Relaxed surfaces of Ta5NC3 (Cm)

Miller indices refer to the conventional cell with roughly a = 9.8 Å, b = 4.4 Å, c = 6.9 Å, beta = 134.9°. A slab's termination, or an adsorbate's site, needn't be the most stable one. Unless it was free, the lattice is the bulk crystal's, which may come from another functional.

A (010) slab (15 C, 5 N and 25 Ta atoms), relaxed in r2SCAN:
45
Lattice="6.951 0 0 -0.0208 6.95 0 0 0 23.7898" pbc="T T F"
C 2.113 0.74 7.334
C 6.216 2.114 7.319
C 4.82 6.207 7.314
N 0.728 4.838 7.374
Ta 0.002 0.015 7.562
Ta 4.248 1.285 7.613
Ta 1.299 2.708 7.575
Ta 5.655 4.237 7.588
Ta 2.706 5.653 7.585
Ta 2.012 0.686 9.697
N 4.113 1.38 9.689
Ta 6.275 2.092 9.697
C 1.374 2.828 9.674
Ta 3.46 3.49 9.685
C 5.555 4.15 9.678
Ta 0.672 4.907 9.698
C 2.797 5.584 9.679
Ta 4.865 6.248 9.691
Ta 6.941 0.005 11.895
C 2.105 0.706 11.895
Ta 4.183 1.402 11.895
C 6.252 2.111 11.895
Ta 1.354 2.739 11.895
Ta 5.528 4.19 11.895
N 0.662 4.839 11.895
Ta 2.761 5.623 11.895
C 4.824 6.284 11.895
Ta 2.012 0.686 14.092
N 4.113 1.38 14.101
Ta 6.275 2.092 14.092
C 1.374 2.828 14.116
Ta 3.46 3.49 14.105
C 5.555 4.15 14.112
Ta 0.672 4.907 14.092
C 2.797 5.584 14.111
Ta 4.865 6.248 14.099
Ta 0.002 0.015 16.228
Ta 4.248 1.285 16.176
Ta 1.299 2.708 16.215
Ta 5.655 4.237 16.202
Ta 2.706 5.653 16.205
N 0.728 4.838 16.416
C 2.113 0.74 16.456
C 6.216 2.114 16.471
C 4.82 6.207 16.476

A (20-3) slab (15 C, 5 N and 25 Ta atoms), relaxed in r2SCAN with the first 9 atoms held:
45
Lattice="4.4449 0 0 -2.2225 10.9804 0 0 0 23.7954" pbc="T T F"
Ta 0 2.154 11.85
C 0 0.008 11.883
Ta 2.222 0.024 11.946
C 2.222 2.196 11.912
Ta 2.222 4.386 11.885
Ta 0 6.561 11.897
C 2.222 6.603 11.882
N 0 8.756 11.869
Ta 2.222 8.8 11.872
C 0 8.763 7.316
C 2.222 2.214 7.37
C 0 4.433 7.368
N 2.222 10.972 7.417
Ta 0 2.207 7.609
Ta 2.222 4.303 7.614
Ta 0 6.608 7.628
Ta 2.223 8.918 7.623
Ta 2.223 0.017 7.656
Ta 0 0.026 9.708
Ta 2.222 2.149 9.725
C 0 2.225 9.686
N 2.222 4.347 9.654
Ta 0 4.425 9.674
C 0 6.631 9.687
Ta 2.222 6.632 9.737
Ta 0 8.801 9.662
C 2.222 8.808 9.715
Ta 2.223 6.564 14.012
N 0 2.129 14.065
Ta 2.223 2.183 14.11
Ta 0 4.395 14.085
C 2.223 4.401 14.092
C 0 6.575 14.104
Ta 0 8.768 14.071
Ta 2.222 10.878 14.092
C 0 10.971 14.083
Ta 0 2.176 16.1
Ta 2.222 8.785 16.136
Ta 2.223 4.446 16.161
Ta 0 6.581 16.166
Ta 0 10.859 16.178
N 2.223 6.539 16.309
C 0 0.031 16.446
C 0 4.333 16.434
C 0 8.764 16.42

A (40-1) slab (15 C, 5 N and 25 Ta atoms), relaxed in r2SCAN with the first 9 atoms held:
45
Lattice="4.4449 0 0 -2.2225 10.999 0 0 0 23.751" pbc="T T F"
Ta 2.222 0.027 11.842
Ta 0 2.18 11.857
C 2.222 2.195 11.899
Ta 2.222 4.331 11.909
C 0 4.393 11.892
Ta 0 6.591 11.878
N 0 8.807 11.856
Ta 2.222 8.804 11.9
C 2.222 10.964 11.884
C 2.222 2.182 7.328
C 0 4.4 7.394
C 2.222 6.647 7.37
N 2.222 10.941 7.403
Ta 2.222 0.111 7.628
Ta 0 2.232 7.639
Ta 2.222 4.367 7.61
Ta 0 6.489 7.591
Ta 2.222 8.814 7.647
Ta 0 8.784 9.614
Ta 2.223 2.2 9.698
Ta 0 4.352 9.723
N 2.222 4.415 9.673
C 0 6.542 9.667
Ta 2.222 6.625 9.686
C 2.223 8.809 9.716
C 0 10.993 9.703
Ta 2.222 10.963 9.709
N 0 2.19 14.043
Ta 2.222 10.981 14.048
Ta 2.222 2.146 14.094
C 2.223 4.339 14.071
Ta 0 4.407 14.059
C 0 6.621 14.091
Ta 2.223 6.572 14.056
Ta 0 8.798 14.06
C 2.222 8.786 14.085
Ta 0 2.055 16.135
Ta 2.222 4.374 16.112
Ta 0 6.658 16.147
Ta 0 10.983 16.144
Ta 2.222 8.819 16.155
N 2.223 6.539 16.313
C 2.222 2.239 16.433
C 0 8.75 16.393
C 2.223 10.982 16.395
